Relaxed surfaces of Sr4SiAs4 (P-43n)

Miller indices refer to the conventional cell with roughly a = 12.8 Å. A slab's termination, or an adsorbate's site, needn't be the most stable one. Unless it was free, the lattice is the bulk crystal's, which may come from another functional.

A (100) slab (32 As, 8 Si and 32 Sr atoms), relaxed in r2SCAN+rVV10 with the first 34 atoms held:
72
Lattice="12.7129 0 0 0 12.7129 0 0 0 26.8195" pbc="T T F"
Si 0 0 10.878
Si 3.178 6.356 10.878
Si 9.535 6.356 10.878
Sr 8.192 1.681 12.102
Sr 4.521 11.032 12.102
As 11.342 1.371 12.249
As 8.241 4.874 12.225
As 4.472 7.839 12.225
As 1.371 11.342 12.249
As 1.885 5.01 12.361
As 10.828 7.703 12.361
Sr 11.489 4.521 12.559
Sr 1.224 8.192 12.559
Sr 1.839 1.839 12.717
Sr 5.133 4.676 12.714
Sr 7.58 8.037 12.714
Sr 10.874 10.874 12.717
As 5.01 1.483 12.763
As 7.703 11.23 12.763
Si 6.356 0 14.056
As 7.839 1.347 15.35
As 4.874 11.366 15.35
Sr 11.032 1.224 15.399
Sr 8.196 4.517 15.395
Sr 4.517 8.196 15.395
Sr 1.681 11.489 15.399
Sr 1.836 5.133 15.554
Sr 10.877 7.58 15.554
As 11.366 4.472 15.752
As 1.347 8.241 15.752
As 1.483 1.885 15.888
As 4.986 4.986 15.864
As 7.727 7.727 15.864
As 11.23 10.828 15.888
Si 6.356 0 7.537
As 7.653 1.424 8.891
As 5.06 11.289 8.891
Sr 10.847 1.779 9.074
Sr 7.597 4.655 9.097
Sr 5.116 8.058 9.097
Sr 1.866 10.934 9.074
Sr 1.241 4.561 9.265
Sr 11.472 8.151 9.265
As 10.829 4.99 9.398
As 1.884 7.723 9.398
As 1.353 1.381 9.475
As 4.485 4.909 9.495
As 8.228 7.804 9.495
As 11.36 11.332 9.475
Sr 4.505 1.713 9.708
Sr 8.208 11 9.708
Sr 4.66 1.839 16.022
Sr 8.053 10.874 16.022
Si 0.007 3.17 17.243
Si 6.356 6.356 17.25
Si 12.706 9.543 17.243
Sr 7.879 1.68 18.566
As 11.242 1.889 18.598
As 7.741 5.003 18.639
As 4.972 7.71 18.639
As 1.471 10.824 18.598
Sr 4.834 11.033 18.566
As 1.346 4.49 18.712
As 11.367 8.223 18.712
Sr 10.887 5.088 18.838
Sr 1.826 7.624 18.838
Sr 1.727 1.238 19.017
Sr 4.57 4.452 19.036
Sr 8.143 8.261 19.036
Sr 10.986 11.474 19.017
As 4.798 1.387 19.081
As 7.915 11.326 19.081

A (110) slab (64 As, 16 Si and 64 Sr atoms), relaxed in r2SCAN+rVV10:
144
Lattice="12.7129 0 0 0 17.9788 0 0 0 33.3788" pbc="T T F"
As 7.887 4.748 7.313
Sr 5.698 2.562 7.937
As 7.68 11.351 7.906
Sr 10.245 6.479 8.043
As 1.359 15.639 7.961
Sr 4.28 15.637 8.117
Si 9.195 3.197 8.349
Sr 10.601 11.529 8.25
As 2.885 3.016 8.544
Si 5.754 11.253 9.065
Sr 8.514 0.091 9.689
Sr 1.916 8.952 9.69
As 4.947 9.237 9.709
Si 12.576 15.767 9.712
As 4.344 4.622 9.774
As 4.756 13.191 9.822
Sr 1.821 0.319 9.934
As 10.658 4.303 9.904
As 11.466 17.769 9.913
As 11.335 8.968 9.953
Sr 1.599 13.237 9.983
As 11.159 13.834 10.025
As 5.255 17.956 9.98
Sr 7.912 13.658 10.157
Sr 1.087 4.5 10.291
Sr 8.001 9.192 10.342
Sr 7.405 4.59 10.539
Sr 4.512 6.929 11.838
As 1.403 15.626 11.849
Sr 10.951 2.005 11.96
Sr 4.444 2.519 12.031
As 1.344 7.069 12.07
Si 12.683 9.018 12.092
As 1.4 10.907 12.052
Si 6.468 17.969 12.096
As 7.78 1.959 12.168
Sr 10.863 6.393 12.248
As 7.896 11.484 12.218
Sr 4.562 15.414 12.154
As 7.841 16.049 12.175
Sr 10.919 11.696 12.341
Sr 4.791 11.117 12.373
As 1.366 2.365 12.523
As 7.765 6.84 12.505
Sr 11.027 15.939 12.507
As 5.025 0.009 13.988
As 11.4 9 14.066
Sr 1.336 13.444 14.151
Sr 1.865 17.654 14.183
As 4.952 4.915 14.335
Sr 7.721 13.655 14.31
Si 6.386 6.828 14.437
Sr 8.264 9.426 14.389
Si 0.045 2.261 14.505
As 11.279 4.149 14.467
Sr 1.73 4.936 14.511
Sr 8.079 4.109 14.559
As 5.023 8.758 14.556
As 4.592 13.419 14.617
As 11.413 0.305 14.67
Sr 1.905 9.045 14.7
Sr 8.266 0.009 14.777
As 10.975 13.646 14.802
Sr 4.725 2.348 16.175
As 1.54 2.232 16.345
Sr 11.069 6.685 16.286
As 7.868 6.833 16.334
As 1.997 15.544 16.545
Sr 5.227 16.019 16.516
Sr 11.588 11.055 16.619
As 1.995 11.527 16.638
Si 3.294 13.535 16.602
As 8.351 11.527 16.741
Sr 5.232 11.055 16.76
Si 9.65 13.535 16.777
As 8.354 15.544 16.834
Sr 11.584 16.019 16.863
As 7.896 2.232 17.034
As 1.512 6.833 17.045
Sr 4.713 6.685 17.093
Sr 11.081 2.348 17.204
Sr 1.91 0.009 18.602
As 4.619 13.646 18.577
As 5.056 0.305 18.709
Sr 8.261 9.045 18.679
Sr 1.723 4.109 18.819
As 11.38 8.758 18.823
As 10.948 13.419 18.762
Si 6.401 2.261 18.874
As 4.923 4.149 18.911
Sr 8.087 4.936 18.868
Si 0.03 6.828 18.942
As 11.308 4.915 19.044
Sr 1.908 9.426 18.99
Sr 1.365 13.655 19.069
Sr 7.693 13.444 19.228
Sr 8.222 17.654 19.195
As 5.044 9 19.313
As 11.381 0.009 19.391
As 7.722 2.365 20.856
As 1.408 6.84 20.874
Sr 4.671 15.939 20.872
Sr 11.148 11.117 21.006
Sr 4.563 11.696 21.038
Sr 4.506 6.393 21.13
As 1.423 1.959 21.211
As 1.539 11.484 21.161
Sr 10.919 15.414 21.225
As 1.484 16.049 21.203
Sr 10.8 2.519 21.348
As 7.701 7.069 21.309
Si 6.327 9.018 21.287
As 7.757 10.907 21.326
Si 0.112 17.969 21.283
Sr 4.595 2.005 21.418
Sr 10.869 6.929 21.54
As 7.759 15.626 21.53
Sr 1.048 4.59 22.84
Sr 1.645 9.192 23.037
Sr 7.443 4.5 23.087
Sr 1.556 13.658 23.222
Sr 8.178 0.319 23.445
As 4.978 8.968 23.426
Sr 7.956 13.237 23.396
As 4.803 13.834 23.354
As 11.611 17.956 23.399
As 4.301 4.303 23.475
As 5.11 17.769 23.466
As 10.701 4.622 23.605
As 11.112 13.191 23.557
Sr 2.157 0.091 23.69
Sr 8.273 8.952 23.688
As 11.304 9.237 23.67
Si 6.22 15.767 23.667
Si 12.11 11.253 24.313
As 9.242 3.016 24.835
Si 2.839 3.197 25.03
Sr 4.244 11.529 25.129
Sr 3.888 6.479 25.336
Sr 10.637 15.637 25.262
Sr 12.055 2.562 25.442
As 7.715 15.639 25.418
As 1.324 11.351 25.473
As 1.531 4.748 26.066

A (100) slab (32 As, 8 Si and 32 Sr atoms), relaxed in r2SCAN+rVV10 with the first 20 atoms held:
72
Lattice="12.7129 0 0 0 12.7129 0 0 0 28.1129" pbc="T T F"
Si 6.356 0 12.763
Sr 11.032 1.224 14.106
As 7.839 1.347 14.056
Sr 8.196 4.517 14.102
Sr 4.517 8.196 14.102
As 4.874 11.366 14.056
Sr 1.681 11.489 14.106
Sr 1.836 5.133 14.26
Sr 10.877 7.58 14.26
As 11.366 4.472 14.458
As 1.347 8.241 14.458
As 1.483 1.885 14.595
As 4.986 4.986 14.571
As 7.727 7.727 14.571
As 11.23 10.828 14.595
Sr 4.676 1.836 14.718
Sr 8.037 10.877 14.718
Si 0 3.178 15.941
Si 6.356 6.356 15.941
Si 0 9.535 15.941
As 7.68 1.436 7.729
Sr 10.751 1.78 7.769
Sr 7.647 4.531 7.818
Sr 5.183 7.831 7.857
Sr 1.694 10.848 7.851
Sr 1.241 4.511 7.989
Sr 11.446 8.125 7.978
As 10.847 4.998 8.116
As 1.907 7.717 8.075
As 1.442 1.323 8.153
As 4.479 4.879 8.241
As 8.236 7.832 8.177
As 11.371 11.31 8.177
Sr 4.692 1.758 8.348
Sr 8.259 11.189 8.306
Si 0.006 0.025 9.559
Si 9.512 6.346 9.577
Si 3.157 6.355 9.598
Sr 8.176 1.7 10.788
As 11.348 1.367 10.926
As 4.478 7.851 10.919
As 1.374 11.333 10.936
As 8.222 4.896 10.952
Sr 4.468 11.009 10.964
As 1.868 5.01 11.066
As 10.823 7.71 11.057
Sr 11.463 4.529 11.285
Sr 1.206 8.179 11.294
As 4.986 1.452 11.437
Sr 1.848 1.83 11.425
Sr 5.125 4.672 11.445
Sr 7.604 8.05 11.424
Sr 10.87 10.878 11.431
As 7.656 11.228 11.398
Sr 4.505 10.733 17.149
Sr 8.046 1.847 17.168
As 11.273 1.881 17.297
As 7.76 5.039 17.334
As 4.948 7.669 17.322
As 1.407 10.839 17.302
As 1.377 4.476 17.4
As 11.325 8.239 17.395
Sr 10.91 5.122 17.559
Sr 1.766 7.589 17.601
Sr 11.021 11.499 17.728
Sr 1.747 1.224 17.776
As 4.984 1.408 17.788
Sr 4.6 4.498 17.763
Sr 8.067 8.272 17.818
As 7.895 11.49 17.831
Si 6.111 12.464 18.993
As 4.905 11.24 20.34

A (210) slab (64 As, 16 Si and 64 Sr atoms), relaxed in r2SCAN+rVV10 with the first 51 atoms held:
144
Lattice="12.7129 0 0 0 28.427 0 0 0 26.4972" pbc="T T F"
Sr 8.037 0.274 11.196
As 1.371 7.524 11.156
Sr 5.133 22.292 11.225
As 4.874 1.084 11.338
As 8.241 21.766 11.267
Sr 10.874 8.153 11.365
Sr 11.489 22.223 11.433
Sr 1.681 1.095 11.47
Sr 4.521 7.532 11.499
As 4.986 14.826 11.547
Sr 1.836 15.17 11.539
Si 6.356 2.843 11.964
As 1.483 26.38 12.302
Sr 4.676 26.512 12.291
As 11.342 5.072 12.382
As 1.347 12.044 12.363
As 10.828 19.175 12.41
As 4.472 19.357 12.471
Sr 8.192 5.343 12.593
Sr 4.517 11.746 12.563
As 5.01 4.663 12.712
As 7.727 12.375 12.772
Sr 7.58 19.009 12.867
Sr 1.224 19.216 12.936
Sr 1.839 4.863 13.01
Sr 10.877 12.163 13.043
As 7.839 26.139 13.024
Sr 11.032 26.238 13.112
Si 6.356 14.213 13.385
Sr 11.032 2.189 13.659
As 7.839 2.288 13.747
Sr 10.877 16.264 13.728
Sr 1.224 9.211 13.835
Sr 1.839 23.564 13.761
Sr 7.58 9.418 13.904
As 7.727 16.052 13.998
As 5.01 23.764 14.059
Sr 4.517 16.681 14.208
Sr 8.192 23.084 14.177
As 4.472 9.069 14.3
As 10.828 9.252 14.36
As 1.347 16.383 14.408
As 11.342 23.355 14.389
Sr 4.676 1.915 14.48
As 1.483 2.047 14.469
Si 6.356 25.584 14.807
Sr 1.836 13.257 15.232
As 4.986 13.601 15.224
Sr 11.489 6.204 15.338
Sr 4.521 20.895 15.272
Sr 1.681 27.332 15.301
Si 6.606 25.195 7.798
Sr 10.732 13.373 8.137
Sr 10.871 27.323 8.147
Sr 1.778 6.409 8.228
As 5.066 6.638 8.212
As 7.686 13.59 8.206
As 7.744 27.184 8.236
Sr 7.542 20.708 8.341
Sr 1.167 20.461 8.366
Sr 8.191 6.003 8.607
As 4.427 20.476 8.648
As 11.37 6.212 8.663
Sr 4.73 13.293 8.746
As 1.343 13.377 8.698
As 10.805 20.576 8.679
As 1.366 27.643 8.666
Sr 4.649 27.856 8.669
Si 6.008 8.479 9.155
As 4.76 10.3 9.644
Sr 1.953 24.628 9.582
As 5.048 24.986 9.557
Sr 4.562 3.881 9.708
Sr 1.546 10.368 9.668
Sr 11.489 17.56 9.745
Sr 10.973 3.208 9.779
As 8.208 18.072 9.845
As 1.433 3.854 9.927
Sr 7.996 11.151 9.919
Sr 5.126 17.566 9.859
As 7.705 3.336 10.049
As 11.202 10.978 10.035
As 1.878 17.995 10.033
As 11.462 25.047 10.045
Sr 8.368 24.711 10.31
Si 12.689 5.666 10.539
Si 12.692 12.825 10.517
Si 9.561 19.875 10.535
Si 0.074 26.975 10.51
Si 3.199 19.912 10.551
As 7.67 8.071 10.802
Sr 8.166 15.041 10.837
As 11.219 0.333 11.04
As 11.347 14.72 11.051
As 1.869 21.858 11.115
As 8.217 6.686 15.472
As 4.831 27.315 15.467
Sr 5.151 6.061 15.641
Sr 10.907 20.204 15.585
Sr 7.94 28.183 15.642
As 1.91 6.501 15.708
As 11.351 13.694 15.724
As 1.385 20.879 15.708
As 11.159 28.112 15.711
Sr 8.169 13.397 15.922
As 7.679 20.349 15.992
Si 3.213 8.487 16.217
Si 9.557 8.553 16.223
Si 12.689 22.763 16.24
Si 0.029 1.457 16.273
Si 12.701 15.58 16.263
Sr 8.33 3.794 16.478
As 11.474 3.423 16.717
As 1.876 10.397 16.745
As 7.716 25.093 16.715
As 11.208 17.402 16.784
As 1.438 24.574 16.845
As 8.222 10.39 16.901
Sr 5.112 10.87 16.889
Sr 7.994 17.256 16.865
Sr 11.498 10.857 17.027
Sr 10.991 25.236 16.992
Sr 1.572 18.024 17.128
As 4.771 18.119 17.137
Sr 4.562 24.526 17.057
Sr 2.076 3.673 17.206
As 5.378 3.201 17.349
Si 6.007 19.947 17.625
Sr 4.738 15.118 18.028
As 10.789 7.841 18.087
As 4.439 7.944 18.138
As 1.358 15.013 18.075
As 11.365 22.249 18.136
Sr 4.406 0.472 18.196
As 1.208 0.756 18.157
As 7.236 1.572 18.208
Sr 8.189 22.435 18.171
Sr 7.543 7.847 18.414
Sr 1.167 7.925 18.404
Sr 10.546 1.192 18.453
As 7.69 14.812 18.576
Sr 10.736 15.004 18.649
As 5.069 21.785 18.576
Sr 1.769 22.033 18.578

A (211) slab (64 As, 16 Si and 64 Sr atoms), relaxed in r2SCAN+rVV10 with the first 52 atoms held:
144
Lattice="17.9788 0 0 0 22.0194 0 0 0 25.3067" pbc="T T F"
As 11.371 8.349 11.141
As 6.608 19.359 11.141
Sr 2.331 3.053 11.178
Sr 15.647 14.062 11.178
As 1.938 8.131 11.325
As 16.041 8.131 11.325
As 1.938 19.141 11.325
As 16.041 19.141 11.325
Si 6.742 5.505 11.503
As 6.608 7.885 11.469
Si 11.237 16.515 11.503
As 11.371 18.895 11.469
Sr 6.658 2.346 11.678
Sr 15.971 3.053 11.738
Sr 11.321 13.356 11.678
Sr 2.008 14.062 11.738
Sr 10.998 2.874 11.864
Sr 6.981 13.884 11.864
As 13.58 0.948 12.417
Sr 13.593 6.407 12.364
As 4.398 11.958 12.417
Sr 4.385 17.416 12.364
As 4.114 0.948 12.909
As 0.284 1.167 12.921
Sr 4.062 6.407 12.924
Sr 9.313 6.723 12.89
As 13.865 11.958 12.909
As 17.695 12.176 12.921
Sr 13.917 17.416 12.924
Sr 8.666 17.732 12.89
As 8.989 0.791 13.157
Sr 0 6.278 13.209
As 8.989 11.801 13.157
Sr 0 17.288 13.209
Sr 2.054 10.214 13.71
Sr 15.925 21.224 13.71
As 6.78 4.837 13.791
As 11.199 15.846 13.791
Sr 6.388 9.948 13.894
Sr 11.59 9.948 13.894
Sr 6.388 20.958 13.894
Sr 11.59 20.958 13.894
Si 2.247 1.835 14.098
Sr 15.925 9.686 14.083
Si 15.731 12.845 14.098
Sr 2.054 20.696 14.083
As 2.21 4.215 14.231
As 15.769 15.225 14.231
As 11.483 4.837 14.284
As 6.495 15.846 14.284
As 15.485 4.68 14.395
As 2.494 15.689 14.395
As 13.144 8.412 7.692
As 4.835 19.422 7.692
As 9.256 8.498 7.785
As 8.722 19.508 7.785
Sr 4.707 2.367 7.885
As 0.073 7.878 7.95
Sr 13.272 13.377 7.885
As 17.906 18.888 7.95
Sr 17.602 2.986 7.954
Sr 0.377 13.996 7.954
Sr 9.147 2.272 8.232
Sr 8.832 13.282 8.232
As 2.069 1.474 8.607
Si 11.252 9.253 8.647
As 15.91 12.484 8.607
Si 6.727 20.263 8.647
Sr 15.285 6.546 8.668
Sr 7.164 6.724 8.677
Sr 2.694 17.555 8.668
Sr 10.814 17.734 8.677
Sr 2.413 6.175 8.901
Sr 15.566 17.185 8.901
Sr 11.187 6.21 8.962
Sr 6.792 17.22 8.962
As 6.793 0.617 9.064
As 15.491 1.189 9.089
As 11.186 11.627 9.064
As 2.488 12.199 9.089
As 11.529 0.939 9.249
As 6.45 11.949 9.249
Sr 0.015 10.477 9.866
Sr 17.963 21.486 9.866
Si 13.493 1.984 10.013
Si 4.486 12.994 10.013
As 13.395 4.318 10.143
As 4.908 4.699 10.136
Sr 13.963 10.2 10.107
As 4.584 15.328 10.143
As 13.07 15.709 10.136
Sr 4.016 21.21 10.107
Si 17.935 7.308 10.192
Sr 4.286 9.891 10.158
Si 0.044 18.317 10.192
Sr 13.693 20.9 10.158
As 17.96 4.924 10.329
As 0.019 15.934 10.329
As 8.701 4.602 10.389
As 9.278 15.612 10.389
Sr 8.75 10.037 10.517
Sr 9.228 21.047 10.517
Sr 4.972 2.739 15.241
Sr 13.006 13.749 15.241
Sr 9.173 2.913 15.408
Si 13.485 5.412 15.424
As 13.638 7.996 15.412
As 9.101 8.524 15.356
Sr 8.805 13.923 15.408
Si 4.493 16.422 15.424
As 4.341 19.006 15.412
As 8.878 19.534 15.356
Sr 13.266 2.223 15.553
As 4.083 8.046 15.616
Si 9 10.896 15.562
Sr 4.713 13.233 15.553
As 13.896 19.055 15.616
Si 8.979 21.906 15.562
Sr 17.548 2.444 15.67
Sr 0.43 13.453 15.67
As 0.302 8.059 16.019
As 17.677 19.068 16.019
Sr 6.759 6.944 16.181
Sr 11.22 17.954 16.181
As 2.342 1.238 16.381
As 15.637 12.248 16.381
As 10.919 0.569 16.529
As 6.984 0.803 16.519
Si 2.27 9.199 16.536
As 7.059 11.579 16.529
As 10.995 11.812 16.519
Si 15.708 20.209 16.536
As 15.559 0.365 16.738
Sr 2.303 5.863 16.653
As 2.42 11.374 16.738
Sr 15.676 16.873 16.653
Sr 11.195 6.807 16.795
Sr 6.784 17.817 16.795
Sr 15.807 6.523 16.98
Sr 2.172 17.533 16.98
Sr 13.482 10.412 17.321
Sr 4.497 21.422 17.321
As 13.386 4.784 17.647
As 4.593 15.794 17.647
